Relaxed structures: bilayer TaFeTe3

The layers stand free in vacuum.

One layer alone (2 Fe, 2 Ta and 6 Te atoms), relaxed in r2SCAN+rVV10:
10
Lattice="3.6226 0 0 0 10.2553 0 0 0 25.92" pbc="T T F"
Te 2.717 0.453 14.272
Te 2.717 4.129 14.728
Te 0.906 7.503 14.973
Fe 2.717 2 16.341
Ta 0.906 10.101 16.26
Fe 0.906 3.975 16.6
Ta 2.717 6.127 16.681
Te 2.717 8.725 17.969
Te 0.906 1.845 18.212
Te 0.906 5.52 18.67
